Relaxed structures: I-42m Cu2ZnSiTe4(001) on R-3m RbErO2(0001)

3 cells of Cu2ZnSiTe4(001) on 10 of RbErO2(0001), with [010] along [1-100]; the film is strained by −0.3% and −4.1% in the plane and +2.8% along its normal. The learned potential PET-MAD placed the film on the substrate, for up to three pairs of terminations. DFT then relaxed up to 6 Å on each side of the interface, with the rest of the substrate held and the rest of the film rigid, and the same atoms of each slab alone.

The interface (24 Cu, 30 Er, 60 O, 30 Rb, 12 Si, 48 Te and 12 Zn atoms), relaxed in r2SCAN+rVV10:
216
Lattice="-5.1371 -2.9659 0 8.5619 -14.8296 0 0 0 57.6" pbc="T T F"
Rb 5.009 -14.905 6.738
Rb 3.297 -11.939 6.738
Rb 1.585 -8.973 6.738
Rb -0.128 -6.007 6.738
Rb -1.84 -3.041 6.738
O 6.783 -15.854 8.583
O 5.071 -12.888 8.583
O 3.359 -9.922 8.583
O 1.646 -6.956 8.583
O -0.066 -3.99 8.583
O 3.466 -15.79 8.69
O 1.753 -12.825 8.69
O 0.041 -9.859 8.69
O -1.671 -6.893 8.69
O -3.384 -3.927 8.69
Er 6.855 -13.835 9.688
Er 5.143 -10.869 9.688
Er 3.43 -7.903 9.688
Er 1.718 -4.937 9.688
Er 0.005 -1.972 9.688
Er 5.123 -16.812 9.835
Er 3.41 -13.847 9.835
Er 1.698 -10.881 9.835
Er -0.014 -7.915 9.835
Er -1.727 -4.949 9.835
O 8.524 -14.849 10.919
O 6.811 -11.883 10.919
O 5.099 -8.917 10.919
O 3.386 -5.951 10.919
O 1.674 -2.985 10.919
O 5.158 -14.813 10.971
O 3.446 -11.847 10.971
O 1.734 -8.881 10.971
O 0.021 -5.915 10.971
O -1.691 -2.95 10.971
Rb 3.425 -15.818 13.021
Rb 1.712 -12.852 13.021
Rb 5.137 -12.852 13.021
Rb 0 -9.886 13.021
Rb 3.425 -9.886 13.021
Rb -1.712 -6.92 13.021
Rb 1.712 -6.92 13.021
Rb -3.425 -3.955 13.021
Rb 0 -3.955 13.021
Rb -1.712 -0.989 13.021
O 3.425 -13.841 15.124
O 6.85 -13.841 15.124
O 1.712 -10.875 15.124
O 5.137 -10.875 15.124
O 0 -7.909 15.124
O 3.425 -7.909 15.124
O -1.712 -4.943 15.124
O 1.712 -4.943 15.124
O -3.425 -1.977 15.124
O 0 -1.977 15.124
Er 5.137 -14.83 16.255
Er 3.425 -11.864 16.255
Er 6.85 -11.864 16.255
Er 1.712 -8.898 16.255
Er 5.137 -8.898 16.255
Er 0 -5.932 16.255
Er 3.425 -5.932 16.255
Er -1.712 -2.966 16.255
Er 1.712 -2.966 16.255
Er 0 0 16.255
O 3.425 -15.818 17.385
O 1.712 -12.852 17.385
O 5.137 -12.852 17.385
O 0 -9.886 17.385
O 3.425 -9.886 17.385
O -1.712 -6.92 17.385
O 1.712 -6.92 17.385
O -3.425 -3.955 17.385
O 0 -3.955 17.385
O -1.712 -0.989 17.385
Rb 3.425 -13.841 19.488
Rb 6.85 -13.841 19.488
Rb 1.712 -10.875 19.488
Rb 5.137 -10.875 19.488
Rb 0 -7.909 19.488
Rb 3.425 -7.909 19.488
Rb -1.712 -4.943 19.488
Rb 1.712 -4.943 19.488
Rb -3.425 -1.977 19.488
Rb 0 -1.977 19.488
O 5.111 -14.845 21.548
O 1.686 -8.913 21.548
O -0.028 -5.948 21.549
O -1.74 -2.984 21.549
O 1.739 -14.81 21.602
O 0.031 -11.851 21.602
O 3.396 -11.881 21.551
O -1.683 -8.878 21.6
O -3.398 -5.916 21.603
O -5.105 -2.951 21.6
Er 5.142 -12.848 22.66
Er 3.432 -9.885 22.658
Er 1.718 -6.915 22.654
Er 0.006 -3.953 22.66
Er -1.704 -0.986 22.653
Er 3.413 -15.826 22.796
Er 1.692 -12.865 22.785
Er -0.013 -9.893 22.794
Er -1.729 -6.931 22.792
Er -3.443 -3.965 22.788
O 6.806 -13.869 23.753
O 5.081 -10.907 23.773
O 3.379 -7.935 23.753
O 1.661 -4.975 23.766
O -0.053 -2.007 23.766
O 3.483 -13.813 23.862
O 1.766 -10.839 23.859
O 0.061 -7.876 23.864
O -1.659 -4.913 23.858
O -3.365 -1.942 23.862
Rb 5.309 -14.744 25.725
Rb 3.436 -11.851 25.715
Rb 1.867 -8.802 25.718
Rb 0.084 -5.881 25.727
Rb -1.643 -2.932 25.712
Cu -2.654 -7.263 29.041
Cu 8.146 -14.159 29.078
Cu 5.337 -9.244 29.061
Te 1.783 -6.553 29.244
Te -1.919 -5.019 29.231
Te 3.777 -14.895 29.271
Te 4.636 -11.494 29.289
Te 0.945 -9.973 29.266
Te -1.095 -1.591 29.264
Zn -1.213 -9.749 30.828
Zn -4.066 -4.807 30.818
Si 5.62 -15.68 30.898
Zn 1.642 -14.693 30.855
Si 2.78 -10.737 30.905
Si -0.076 -5.793 30.874
Te -0.656 -7.73 32.441
Te 0.497 -3.852 32.438
Te -3.512 -2.796 32.446
Te 6.202 -13.745 32.457
Te 2.199 -12.672 32.459
Te 3.35 -8.792 32.451
Cu 3.059 -17.159 33.913
Cu 4.199 -13.208 33.918
Cu 0.205 -12.216 33.913
Cu 1.345 -8.265 33.918
Cu -2.649 -7.273 33.913
Cu -1.509 -3.322 33.918
Te 3.583 -15.173 35.394
Te 4.835 -11.243 35.389
Te 0.729 -10.23 35.394
Te 1.982 -6.3 35.389
Te -2.125 -5.287 35.394
Te -0.873 -1.357 35.389
Zn 5.637 -15.683 36.963
Si 1.639 -14.692 36.957
Zn 2.783 -10.74 36.963
Si -1.215 -9.749 36.957
Zn -0.071 -5.797 36.963
Si -4.069 -4.806 36.957
Te 6.215 -13.646 38.525
Te 2.185 -12.77 38.527
Te 3.361 -8.703 38.525
Te -0.669 -7.827 38.527
Te 0.507 -3.76 38.525
Te -3.523 -2.884 38.527
Cu 8.195 -14.197 40.005
Cu 4.201 -13.204 40
Cu 5.341 -9.254 40.005
Cu 1.347 -8.261 40
Cu 2.487 -4.311 40.005
Cu -1.507 -3.318 40
Te 3.694 -15.198 41.476
Te 4.724 -11.219 41.481
Te 0.84 -10.255 41.476
Te 1.87 -6.275 41.481
Te -2.014 -5.311 41.476
Te -0.984 -1.332 41.481
Si 5.635 -15.681 43.044
Si 2.781 -10.738 43.044
Si -0.073 -5.795 43.044
Zn 1.642 -14.695 43.051
Zn -1.212 -9.752 43.051
Zn -4.066 -4.808 43.051
Te 6.181 -13.759 44.614
Te 2.219 -12.658 44.612
Te 3.327 -8.816 44.614
Te -0.635 -7.714 44.612
Te 0.473 -3.872 44.614
Te -3.489 -2.771 44.612
Cu 3.059 -17.159 46.087
Cu 4.199 -13.208 46.092
Cu 0.205 -12.216 46.087
Cu 1.345 -8.265 46.092
Cu -2.649 -7.273 46.087
Cu -1.509 -3.322 46.092
Te 3.599 -15.16 47.569
Te 4.811 -11.254 47.563
Te 0.745 -10.217 47.569
Te 1.957 -6.311 47.563
Te -2.109 -5.274 47.569
Te -0.897 -1.367 47.563
Si 6.77 -11.727 49.113
Si 3.916 -6.784 49.113
Si 1.062 -1.841 49.113
Zn 5.636 -15.681 49.206
Zn 2.782 -10.737 49.206
Zn -0.072 -5.794 49.206
Te 6.522 -13.674 50.729
Te 1.875 -12.741 50.723
Te 3.668 -8.731 50.729
Te -0.979 -7.798 50.723
Te 0.814 -3.788 50.729
Te -3.833 -2.855 50.723
Cu 4.201 -13.187 50.834
Cu 1.347 -8.244 50.834
Cu -1.507 -3.301 50.834

The strained slab of I-42m Cu2ZnSiTe4(001) alone (24 Cu, 12 Si, 48 Te and 12 Zn atoms), relaxed in r2SCAN+rVV10:
96
Lattice="-5.1371 -2.9659 0 8.5619 -14.8296 0 0 0 35.84" pbc="T T F"
Cu 8.165 -14.18 7.072
Cu 5.311 -9.237 7.072
Cu 2.457 -4.294 7.072
Te 3.822 -14.918 7.183
Te 4.591 -11.493 7.18
Te 0.968 -9.974 7.183
Te 1.737 -6.549 7.18
Te -1.886 -5.031 7.183
Te -1.117 -1.606 7.18
Zn 6.772 -11.74 8.716
Zn 3.918 -6.796 8.716
Zn 1.064 -1.853 8.716
Si 5.629 -15.692 8.813
Si 2.775 -10.749 8.814
Si -0.079 -5.806 8.813
Te 6.199 -13.755 10.36
Te 2.195 -12.685 10.358
Te 3.345 -8.812 10.36
Te -0.659 -7.742 10.358
Te 0.491 -3.868 10.36
Te -3.513 -2.799 10.358
Cu 8.193 -14.206 11.822
Cu 4.195 -13.221 11.827
Cu 5.339 -9.263 11.822
Cu 1.341 -8.278 11.827
Cu 2.485 -4.32 11.822
Cu -1.513 -3.335 11.827
Te 3.579 -15.186 13.303
Te 4.832 -11.256 13.298
Te 0.725 -10.243 13.303
Te 1.978 -6.313 13.298
Te -2.129 -5.3 13.303
Te -0.876 -1.37 13.298
Zn 5.634 -15.697 14.872
Si 6.773 -11.739 14.866
Zn 2.78 -10.753 14.872
Si 3.919 -6.796 14.866
Zn -0.074 -5.81 14.872
Si 1.065 -1.853 14.866
Te 6.211 -13.659 16.433
Te 2.182 -12.783 16.435
Te 3.357 -8.716 16.433
Te -0.673 -7.84 16.435
Te 0.503 -3.773 16.433
Te -3.526 -2.897 16.435
Cu 8.191 -14.21 17.914
Cu 4.197 -13.218 17.909
Cu 5.337 -9.267 17.914
Cu 1.343 -8.274 17.909
Cu 2.483 -4.324 17.914
Cu -1.511 -3.331 17.909
Te 3.69 -15.211 19.385
Te 4.72 -11.232 19.39
Te 0.836 -10.268 19.385
Te 1.867 -6.288 19.39
Te -2.018 -5.325 19.385
Te -0.988 -1.345 19.39
Si 5.631 -15.694 20.953
Zn 6.775 -11.742 20.959
Si 2.777 -10.751 20.953
Zn 3.921 -6.799 20.959
Si -0.077 -5.808 20.953
Zn 1.067 -1.856 20.959
Te 6.177 -13.772 22.523
Te 2.215 -12.671 22.52
Te 3.323 -8.829 22.523
Te -0.639 -7.728 22.52
Te 0.469 -3.885 22.523
Te -3.493 -2.784 22.52
Cu 8.193 -14.206 23.996
Cu 4.195 -13.221 24.001
Cu 5.339 -9.263 23.996
Cu 1.341 -8.278 24.001
Cu 2.485 -4.32 23.996
Cu -1.513 -3.335 24.001
Te 3.596 -15.173 25.477
Te 4.807 -11.267 25.471
Te 0.742 -10.23 25.477
Te 1.953 -6.324 25.471
Te -2.112 -5.287 25.477
Te -0.901 -1.381 25.471
Si 6.766 -11.741 27.022
Si 3.912 -6.797 27.022
Si 1.058 -1.854 27.022
Zn 5.632 -15.694 27.115
Zn 2.778 -10.751 27.115
Zn -0.076 -5.808 27.115
Te 6.518 -13.687 28.637
Te 1.871 -12.754 28.631
Te 3.664 -8.744 28.637
Te -0.983 -7.811 28.631
Te 0.81 -3.801 28.637
Te -3.837 -2.868 28.631
Cu 4.197 -13.2 28.743
Cu 1.343 -8.257 28.743
Cu -1.511 -3.314 28.743
